Relaxed structures from a DFT study of Se on Si's site at the stacking fault on (110) in MoSi2 (I4/mmm)

They can include metastable forms and reference structures, such as a clean host or a free molecule. Learned potentials proposed many of the starting structures, and made any amorphous part.

A guest at one site (Mo44SeSi87), relaxed in r2SCAN:
132
Lattice="9.035 0 0 4.4965 7.8366 0 -2.2587 0 24.8242" pbc="T T T"
Si 1.115 0.646 1.165
Si 5.633 0.646 1.166
Mo 3.384 1.96 1.172
Mo 7.902 1.96 1.174
Si 5.653 3.275 1.165
Si 10.17 3.274 1.167
Si 3.363 4.565 1.166
Si 7.881 4.565 1.167
Mo 5.632 5.879 1.174
Mo 10.149 5.878 1.173
Si 7.9 7.192 1.167
Si 12.417 7.192 1.166
Mo -0.001 0.001 3.439
Mo 4.518 0.002 3.438
Si 2.271 1.317 3.421
Si 6.786 1.316 3.424
Si 4.5 2.608 3.417
Si 9.014 2.606 3.425
Mo 2.249 3.921 3.438
Mo 6.767 3.921 3.438
Si 4.518 5.234 3.425
Si 9.035 5.235 3.424
Si 6.746 6.524 3.425
Si 11.261 6.524 3.425
Si 1.108 0.644 5.668
Si 5.629 0.649 5.681
Mo 3.388 1.967 5.692
Mo 7.898 1.963 5.705
Si 5.655 3.278 5.684
Si 10.171 3.28 5.68
Si 3.361 4.567 5.682
Si 7.876 4.565 5.683
Mo 5.63 5.879 5.706
Mo 10.145 5.879 5.708
Si 7.903 7.194 5.683
Si 12.415 7.193 5.682
Si 2.29 1.332 7.856
Si 6.788 1.312 7.95
Si 9.005 2.624 7.935
Si 4.514 5.232 7.95
Si 6.75 6.515 7.942
Si 11.257 6.527 7.939
Mo -0.006 0.001 7.957
Mo 4.511 0.01 7.977
Si 4.5 2.614 7.951
Mo 2.249 3.917 7.979
Mo 6.762 3.918 7.984
Si 9.033 5.233 7.952
Se 1.139 0.653 10.224
Si 5.655 0.665 10.211
Mo 3.379 1.964 10.221
Mo 7.918 1.952 10.22
Si 5.609 3.28 10.212
Si 1.097 3.356 10.223
Si 3.404 4.562 10.214
Si 7.892 4.566 10.214
Mo 5.628 5.893 10.211
Mo 10.141 5.885 10.221
Si 3.285 7.16 10.199
Si 7.943 7.15 10.213
Mo 1.127 1.953 12.426
Mo 5.643 1.961 12.424
Si 3.367 3.273 12.444
Si 7.875 3.273 12.442
Si 5.645 4.555 12.44
Mo 3.379 5.876 12.434
Mo 7.875 5.882 12.434
Si 10.126 7.193 12.443
Si 3.413 0.643 12.459
Si 7.905 0.641 12.461
Si 10.17 4.57 12.458
Si 5.612 7.13 12.558
Si 0.014 1.313 14.698
Si 4.531 1.31 14.7
Si 2.24 2.601 14.695
Si 6.754 2.604 14.695
Mo 4.505 3.911 14.677
Mo 9.024 3.915 14.666
Si 2.259 5.225 14.699
Si 6.776 5.221 14.703
Si 4.477 6.514 14.725
Si 9.003 6.522 14.7
Mo 6.762 7.832 14.69
Mo 11.272 7.833 14.671
Mo 1.125 1.958 16.941
Mo 5.644 1.956 16.941
Mo 3.372 5.874 16.944
Mo 7.892 5.872 16.942
Si -1.146 0.642 16.96
Si 3.374 0.642 16.966
Si 3.396 3.27 16.96
Si 7.914 3.271 16.959
Si 1.102 4.558 16.959
Si 5.62 4.558 16.962
Si 5.645 7.19 16.966
Si 10.162 7.189 16.962
Si 0.011 1.312 19.218
Si 4.53 1.313 19.219
Si 2.238 2.602 19.218
Si 6.756 2.602 19.218
Mo 4.508 3.916 19.207
Mo 9.025 3.916 19.207
Si 2.259 5.23 19.22
Si 6.778 5.23 19.218
Si 4.487 6.52 19.219
Si 9.005 6.52 19.219
Mo 6.757 7.835 19.208
Mo 11.274 7.835 19.208
Si -1.144 0.644 21.476
Si 3.374 0.645 21.476
Mo 1.125 1.958 21.471
Mo 5.642 1.958 21.471
Si 3.393 3.272 21.476
Si 7.911 3.272 21.476
Si 1.104 4.562 21.476
Si 5.622 4.563 21.476
Mo 3.373 5.876 21.471
Mo 7.89 5.877 21.471
Si 5.641 7.19 21.477
Si 10.159 7.19 21.476
Mo 2.259 0 23.734
Mo 6.777 0 23.734
Si 0.011 1.314 23.733
Si 4.528 1.314 23.734
Si 2.239 2.604 23.733
Si 6.756 2.604 23.733
Mo 4.508 3.918 23.734
Mo 9.025 3.918 23.734
Si 2.259 5.232 23.734
Si 6.776 5.232 23.734
Si 4.487 6.523 23.733
Si 9.004 6.523 23.733

A guest at one site (Mo44SeSi87), relaxed in r2SCAN:
132
Lattice="9.035 0 0 4.4965 7.8366 0 -2.2587 0 24.8242" pbc="T T T"
Si 1.113 0.644 1.164
Si 5.631 0.645 1.165
Mo 3.382 1.959 1.174
Mo 7.901 1.959 1.173
Si 5.652 3.273 1.162
Si 10.168 3.273 1.165
Si 3.362 4.563 1.165
Si 7.883 4.565 1.157
Mo 5.631 5.878 1.173
Mo 10.149 5.878 1.175
Si 7.899 7.191 1.165
Si 12.416 7.191 1.165
Mo 4.514 0 3.442
Si 2.264 1.311 3.423
Si 6.787 1.312 3.423
Si 4.491 2.601 3.416
Si 9.013 2.603 3.424
Mo 2.246 3.915 3.441
Mo 6.77 3.921 3.429
Si 4.515 5.234 3.423
Si 9.034 5.232 3.428
Si 6.744 6.522 3.423
Si 11.259 6.52 3.427
Mo 4.493 7.834 3.44
Si 5.678 3.288 5.604
Si 1.108 0.642 5.679
Si 5.638 0.629 5.677
Mo 3.378 1.957 5.704
Mo 7.893 1.958 5.709
Si 10.165 3.271 5.687
Si 3.353 4.577 5.676
Si 7.878 4.562 5.7
Mo 5.627 5.873 5.707
Mo 10.145 5.874 5.706
Si 7.895 7.189 5.687
Si 12.416 7.191 5.686
Si 2.187 1.265 7.963
Si 6.847 1.26 7.968
Se 4.492 2.605 7.964
Si 9.001 2.626 7.964
Mo 2.245 3.917 7.981
Mo 6.766 3.917 7.977
Si 9.022 5.223 7.963
Si 4.5 5.314 7.961
Si 6.756 6.504 7.963
Si 11.246 6.518 7.963
Mo 4.492 7.836 7.977
Mo 9.012 7.835 7.976
Si 1.141 0.643 10.232
Si 5.669 0.64 10.238
Mo 3.385 1.96 10.199
Mo 7.893 1.96 10.224
Si 1.095 3.273 10.223
Si 3.387 4.577 10.234
Si 7.911 4.571 10.214
Mo 5.631 5.873 10.215
Mo 10.147 5.877 10.215
Si 3.351 7.191 10.226
Si 7.867 7.184 10.222
Si 5.665 3.296 10.316
Si 3.404 0.65 12.441
Si 7.924 0.647 12.447
Mo 1.131 1.958 12.426
Mo 5.643 1.957 12.446
Si 3.37 3.264 12.441
Si 7.883 3.276 12.445
Si 10.171 4.565 12.441
Mo 3.375 5.877 12.432
Mo 7.89 5.88 12.433
Si 5.615 7.19 12.445
Si 10.129 7.186 12.446
Si 5.651 4.582 12.471
Mo 2.26 0.001 14.675
Mo 6.779 -0.001 14.673
Si 0.015 1.313 14.692
Si 4.529 1.311 14.697
Si 2.238 2.607 14.692
Si 6.757 2.607 14.695
Mo 4.508 3.92 14.677
Mo 9.027 3.919 14.672
Si 2.262 5.23 14.692
Si 6.783 5.232 14.698
Si 4.486 6.526 14.694
Si 9.003 6.526 14.692
Mo 1.126 1.96 16.941
Mo 5.643 1.96 16.942
Mo 3.374 5.878 16.942
Mo 7.892 5.878 16.942
Si -1.145 0.644 16.953
Si 3.372 0.644 16.954
Si 3.396 3.275 16.955
Si 7.915 3.275 16.954
Si 1.103 4.563 16.953
Si 5.62 4.563 16.954
Si 5.645 7.193 16.953
Si 10.163 7.193 16.953
Mo 2.26 0.001 19.206
Mo 6.777 0.001 19.206
Si 0.012 1.315 19.212
Si 4.529 1.315 19.212
Si 2.238 2.604 19.212
Si 6.756 2.605 19.212
Mo 4.508 3.919 19.206
Mo 9.026 3.919 19.206
Si 2.26 5.233 19.212
Si 6.778 5.233 19.212
Si 4.487 6.523 19.212
Si 9.005 6.523 19.213
Si -1.144 0.646 21.471
Si 3.374 0.646 21.472
Mo 1.124 1.959 21.47
Mo 5.642 1.96 21.47
Si 3.393 3.273 21.471
Si 7.911 3.273 21.472
Si 1.104 4.564 21.471
Si 5.622 4.564 21.471
Mo 3.373 5.878 21.47
Mo 7.89 5.878 21.47
Si 5.641 7.192 21.472
Si 10.159 7.192 21.472
Mo 2.259 0 23.734
Mo 6.776 0 23.734
Si 0.01 1.314 23.73
Si 4.527 1.314 23.73
Si 2.238 2.604 23.73
Si 6.756 2.604 23.73
Mo 4.507 3.918 23.733
Mo 9.025 3.918 23.734
Si 2.258 5.232 23.73
Si 6.777 5.233 23.729
Si 4.487 6.523 23.73
Si 9.004 6.523 23.731

A guest at one site (Mo44SeSi87), relaxed in r2SCAN:
132
Lattice="9.035 0 0 4.4965 7.8366 0 -2.2587 0 24.8242" pbc="T T T"
Si 1.11 0.643 1.155
Si 5.633 0.646 1.161
Mo 3.389 1.962 1.164
Mo 7.9 1.956 1.177
Si 5.652 3.273 1.165
Si 10.169 3.275 1.159
Si 3.364 4.564 1.161
Si 7.879 4.563 1.164
Mo 5.629 5.879 1.177
Mo 10.147 5.876 1.176
Si 7.902 7.19 1.159
Si 12.413 7.189 1.158
Si 2.296 1.329 3.346
Mo 0.001 0 3.447
Mo 4.513 0.001 3.442
Si 6.782 1.312 3.426
Si 4.499 2.605 3.436
Si 9.006 2.62 3.414
Mo 2.247 3.913 3.442
Mo 6.763 3.917 3.444
Si 4.514 5.229 3.427
Si 9.034 5.232 3.425
Si 6.755 6.507 3.413
Si 11.26 6.521 3.418
Se 1.109 0.641 5.698
Si 5.619 0.665 5.7
Mo 3.383 1.959 5.708
Mo 7.901 1.955 5.706
Si 5.641 3.266 5.699
Si 10.157 3.358 5.701
Si 3.374 4.542 5.7
Si 7.865 4.554 5.7
Mo 5.629 5.881 5.706
Mo 10.147 5.876 5.707
Si 7.968 7.138 5.701
Si 12.336 7.144 5.697
Mo 0.002 0 7.974
Si 6.784 1.309 7.974
Si 4.499 2.608 7.966
Si 9.007 2.622 7.987
Mo 2.248 3.914 7.976
Mo 6.764 3.917 7.973
Si 4.515 5.227 7.974
Si 9.036 5.229 7.976
Si 6.757 6.511 7.986
Si 11.26 6.523 7.982
Mo 9.011 7.835 7.974
Si 2.297 1.325 8.051
Si 1.137 0.645 10.235
Si 5.66 0.647 10.226
Mo 3.39 1.963 10.231
Mo 7.9 1.956 10.216
Si 1.107 3.273 10.23
Si 5.623 3.271 10.223
Si 3.391 4.566 10.228
Si 7.906 4.564 10.226
Mo 5.629 5.88 10.215
Mo 10.147 5.876 10.219
Si 3.349 7.189 10.231
Si 7.875 7.189 10.229
Si 3.404 0.647 12.445
Si 7.92 0.65 12.443
Mo 1.123 1.96 12.433
Mo 5.643 1.959 12.433
Si 3.363 3.274 12.446
Si 7.881 3.27 12.44
Si 5.651 4.566 12.439
Si 10.168 4.568 12.443
Mo 3.373 5.879 12.432
Mo 7.889 5.877 12.432
Si 5.612 7.187 12.444
Si 10.128 7.189 12.442
Mo 2.259 0 14.673
Mo 6.776 0 14.673
Si 0.012 1.312 14.689
Si 4.531 1.312 14.689
Si 2.236 2.607 14.69
Si 6.754 2.607 14.688
Mo 4.507 3.919 14.673
Mo 9.025 3.919 14.673
Si 2.26 5.231 14.689
Si 6.778 5.23 14.689
Si 4.484 6.526 14.689
Si 9.002 6.525 14.689
Si -1.147 0.645 16.949
Si 3.371 0.645 16.949
Mo 1.125 1.96 16.94
Mo 5.642 1.96 16.94
Si 3.396 3.275 16.949
Si 7.913 3.275 16.949
Si 1.102 4.563 16.949
Si 5.619 4.563 16.949
Mo 3.373 5.878 16.94
Mo 7.89 5.878 16.94
Si 5.644 7.193 16.949
Si 10.161 7.193 16.949
Mo 2.259 0.001 19.205
Mo 6.777 0.001 19.205
Si 0.011 1.315 19.208
Si 4.529 1.315 19.208
Si 2.238 2.605 19.208
Si 6.755 2.605 19.208
Mo 4.508 3.919 19.205
Mo 9.025 3.919 19.205
Si 2.259 5.233 19.208
Si 6.777 5.233 19.208
Si 4.486 6.523 19.208
Si 9.004 6.523 19.208
Si -1.144 0.646 21.467
Si 3.374 0.646 21.467
Mo 1.125 1.96 21.469
Mo 5.642 1.96 21.47
Si 3.394 3.274 21.466
Si 7.91 3.273 21.468
Si 1.104 4.565 21.467
Si 5.622 4.564 21.468
Mo 3.373 5.878 21.47
Mo 7.89 5.878 21.47
Si 5.641 7.192 21.468
Si 10.158 7.192 21.467
Mo 2.26 0.001 23.733
Mo 6.776 0 23.735
Si 0.011 1.315 23.725
Si 4.528 1.315 23.727
Si 2.242 2.606 23.72
Si 6.756 2.605 23.727
Mo 4.508 3.919 23.736
Mo 9.025 3.919 23.733
Si 2.259 5.232 23.727
Si 6.776 5.232 23.727
Si 4.487 6.523 23.727
Si 9.003 6.523 23.726

A guest at one site (Mo44SeSi87), relaxed in r2SCAN:
132
Lattice="9.035 0 0 4.4965 7.8366 0 -2.2587 0 24.8242" pbc="T T T"
Se 1.111 0.643 1.174
Si 5.621 0.666 1.174
Mo 3.384 1.96 1.176
Mo 7.904 1.955 1.176
Si 5.638 3.265 1.174
Si 10.154 3.357 1.175
Si 3.376 4.544 1.174
Si 7.866 4.556 1.174
Mo 5.63 5.882 1.176
Mo 10.146 5.876 1.176
Si 7.965 7.136 1.175
Si 12.334 7.143 1.174
Mo 0.001 0 3.437
Mo 4.513 0.001 3.44
Si 6.783 1.312 3.448
Si 4.499 2.606 3.438
Mo 2.247 3.914 3.44
Mo 6.762 3.916 3.438
Si 4.514 5.23 3.448
Si 9.034 5.232 3.45
Si 2.296 1.33 3.529
Si 9.006 2.62 3.462
Si 6.755 6.507 3.462
Si 11.26 6.521 3.456
Si 1.108 0.641 5.72
Si 5.631 0.644 5.713
Mo 3.388 1.962 5.718
Mo 7.9 1.956 5.706
Si 5.654 3.274 5.71
Si 10.171 3.277 5.715
Si 3.361 4.563 5.713
Si 7.876 4.561 5.711
Mo 5.629 5.879 5.706
Mo 10.147 5.877 5.707
Si 7.904 7.191 5.715
Si 12.415 7.19 5.716
Mo 0.001 0 7.976
Mo 4.519 0.001 7.978
Si 2.272 1.312 7.975
Si 6.789 1.312 7.973
Si 4.499 2.609 7.98
Si 9.014 2.607 7.972
Mo 2.25 3.919 7.978
Mo 6.768 3.919 7.975
Si 4.52 5.23 7.973
Si 9.037 5.23 7.973
Si 6.744 6.525 7.973
Si 11.261 6.525 7.974
Si 1.144 0.648 10.222
Si 5.662 0.648 10.221
Mo 3.384 1.96 10.22
Mo 7.902 1.96 10.218
Si 1.106 3.271 10.221
Si 5.625 3.272 10.222
Si 3.392 4.566 10.221
Si 7.91 4.566 10.22
Mo 5.632 5.878 10.219
Mo 10.149 5.878 10.219
Si 3.354 7.189 10.221
Si 7.872 7.189 10.221
Si 3.403 0.648 12.434
Si 7.92 0.648 12.434
Mo 1.124 1.959 12.43
Mo 5.642 1.959 12.43
Si 3.364 3.271 12.434
Si 7.881 3.271 12.434
Si 5.651 4.567 12.434
Si 10.168 4.566 12.434
Mo 3.373 5.878 12.43
Mo 7.89 5.878 12.43
Si 5.612 7.189 12.434
Si 10.129 7.189 12.434
Mo 2.259 0 14.671
Mo 6.776 0 14.671
Si 0.012 1.312 14.681
Si 4.53 1.312 14.682
Si 2.236 2.607 14.681
Si 6.754 2.607 14.681
Mo 4.507 3.919 14.671
Mo 9.025 3.919 14.671
Si 2.261 5.23 14.681
Si 6.778 5.23 14.682
Si 4.484 6.525 14.681
Si 9.002 6.525 14.681
Si -1.146 0.644 16.94
Si 3.372 0.644 16.941
Mo 1.125 1.96 16.938
Mo 5.642 1.959 16.939
Si 3.396 3.275 16.94
Si 7.913 3.275 16.941
Si 1.102 4.563 16.941
Si 5.62 4.563 16.942
Mo 3.373 5.878 16.939
Mo 7.89 5.878 16.938
Si 5.644 7.193 16.941
Si 10.161 7.193 16.941
Mo 2.26 0.001 19.204
Mo 6.776 0 19.205
Si 0.012 1.315 19.198
Si 4.528 1.315 19.201
Si 2.241 2.606 19.194
Si 6.755 2.604 19.201
Mo 4.508 3.919 19.206
Mo 9.025 3.919 19.204
Si 2.259 5.232 19.201
Si 6.776 5.233 19.2
Si 4.486 6.523 19.201
Si 9.003 6.522 19.2
Si -1.149 0.643 21.453
Si 3.374 0.646 21.46
Mo 1.129 1.962 21.46
Mo 5.641 1.956 21.472
Si 3.393 3.273 21.464
Si 7.91 3.275 21.458
Si 1.104 4.564 21.46
Si 5.619 4.563 21.462
Mo 3.369 5.878 21.472
Mo 7.888 5.876 21.471
Si 5.642 7.19 21.458
Si 10.154 7.189 21.458
Si 0.036 1.329 23.644
Mo 2.254 0.001 23.737
Mo 6.776 0 23.741
Si 4.523 1.312 23.725
Si 2.241 2.606 23.735
Si 6.747 2.621 23.711
Mo 4.503 3.916 23.739
Mo 9.023 3.913 23.737
Si 2.254 5.229 23.725
Si 6.775 5.232 23.723
Si 4.496 6.507 23.711
Si 9.002 6.521 23.717

A guest at one site (Mo44SeSi87), relaxed in r2SCAN:
132
Lattice="9.035 0 0 4.4965 7.8366 0 -2.2587 0 24.8242" pbc="T T T"
Si 1.112 0.644 1.193
Si 5.642 0.63 1.198
Mo 3.384 1.96 1.171
Mo 7.896 1.96 1.175
Si 10.165 3.271 1.185
Si 3.354 4.58 1.199
Si 7.883 4.565 1.175
Mo 5.63 5.873 1.175
Mo 10.146 5.876 1.173
Si 7.896 7.189 1.185
Si 12.416 7.191 1.187
Si 5.678 3.288 1.266
Mo 4.515 0.001 3.44
Mo 2.248 3.916 3.44
Si 9.035 5.233 3.447
Si 11.26 6.521 3.448
Mo 4.495 7.836 3.441
Si 2.265 1.312 3.453
Si 6.789 1.313 3.452
Si 4.492 2.602 3.457
Si 9.015 2.604 3.451
Mo 6.771 3.921 3.452
Si 4.517 5.235 3.452
Si 6.745 6.523 3.45
Si 1.112 0.644 5.71
Si 5.63 0.644 5.709
Mo 3.383 1.959 5.708
Mo 7.901 1.96 5.709
Si 5.655 3.275 5.712
Si 10.171 3.275 5.71
Si 3.361 4.563 5.709
Si 7.881 4.564 5.717
Mo 5.632 5.878 5.709
Mo 10.15 5.878 5.707
Si 7.903 7.192 5.71
Si 12.42 7.193 5.71
Mo 0.001 0 7.977
Mo 4.519 0.001 7.977
Si 2.272 1.312 7.97
Si 6.789 1.312 7.97
Si 4.496 2.607 7.97
Si 9.014 2.607 7.97
Mo 2.25 3.919 7.977
Mo 6.767 3.919 7.978
Si 4.52 5.23 7.97
Si 9.039 5.231 7.971
Si 6.744 6.526 7.97
Si 11.262 6.526 7.969
Si 1.144 0.648 10.217
Si 5.662 0.648 10.217
Mo 3.384 1.959 10.218
Mo 7.902 1.96 10.218
Si 1.106 3.271 10.217
Si 5.623 3.271 10.217
Si 3.393 4.566 10.217
Si 7.91 4.566 10.217
Mo 5.632 5.878 10.218
Mo 10.15 5.878 10.218
Si 3.354 7.189 10.217
Si 7.871 7.189 10.217
Si 3.403 0.648 12.43
Si 7.92 0.648 12.43
Mo 1.124 1.959 12.429
Mo 5.642 1.959 12.429
Si 3.364 3.271 12.43
Si 7.881 3.271 12.43
Si 5.651 4.566 12.43
Si 10.168 4.566 12.43
Mo 3.372 5.878 12.429
Mo 7.89 5.878 12.429
Si 5.612 7.189 12.43
Si 10.13 7.189 12.43
Mo 2.259 0 14.67
Mo 6.776 0 14.67
Si 0.012 1.312 14.678
Si 4.53 1.312 14.678
Si 2.236 2.607 14.677
Si 6.754 2.607 14.677
Mo 4.507 3.919 14.669
Mo 9.025 3.918 14.67
Si 2.261 5.23 14.678
Si 6.779 5.231 14.676
Si 4.485 6.526 14.677
Si 9.002 6.525 14.678
Si -1.147 0.644 16.937
Si 3.371 0.644 16.938
Mo 1.124 1.959 16.939
Mo 5.643 1.959 16.938
Si 3.396 3.275 16.935
Si 7.912 3.275 16.937
Si 1.102 4.563 16.938
Si 5.622 4.564 16.931
Mo 3.373 5.878 16.938
Mo 7.891 5.878 16.94
Si 5.644 7.192 16.937
Si 10.161 7.193 16.937
Mo 2.256 0.001 19.207
Si 0.006 1.312 19.194
Si 4.53 1.313 19.195
Si 2.233 2.601 19.19
Si 6.756 2.604 19.197
Mo 4.512 3.921 19.195
Mo 9.024 3.916 19.207
Si 2.259 5.235 19.195
Si 6.777 5.233 19.2
Si 4.487 6.523 19.197
Si 9.002 6.521 19.199
Mo 11.271 7.836 19.206
Si 3.383 0.63 21.448
Si 3.419 3.288 21.381
Si 1.095 4.58 21.448
Si -1.146 0.644 21.454
Mo 1.125 1.96 21.476
Mo 5.637 1.96 21.472
Si 7.906 3.271 21.462
Si 5.624 4.565 21.472
Mo 3.371 5.873 21.473
Mo 7.886 5.876 21.475
Si 5.637 7.189 21.462
Si 10.157 7.191 21.46
Mo 2.257 0.005 23.736
Si -0.073 1.266 23.736
Si 4.593 1.259 23.736
Se 2.235 2.603 23.736
Si 6.745 2.626 23.735
Mo 4.508 3.919 23.736
Mo 9.028 3.914 23.736
Si 6.763 5.225 23.736
Si 2.243 5.316 23.736
Si 4.5 6.503 23.736
Si 8.99 6.515 23.736
Mo 11.27 7.835 23.736
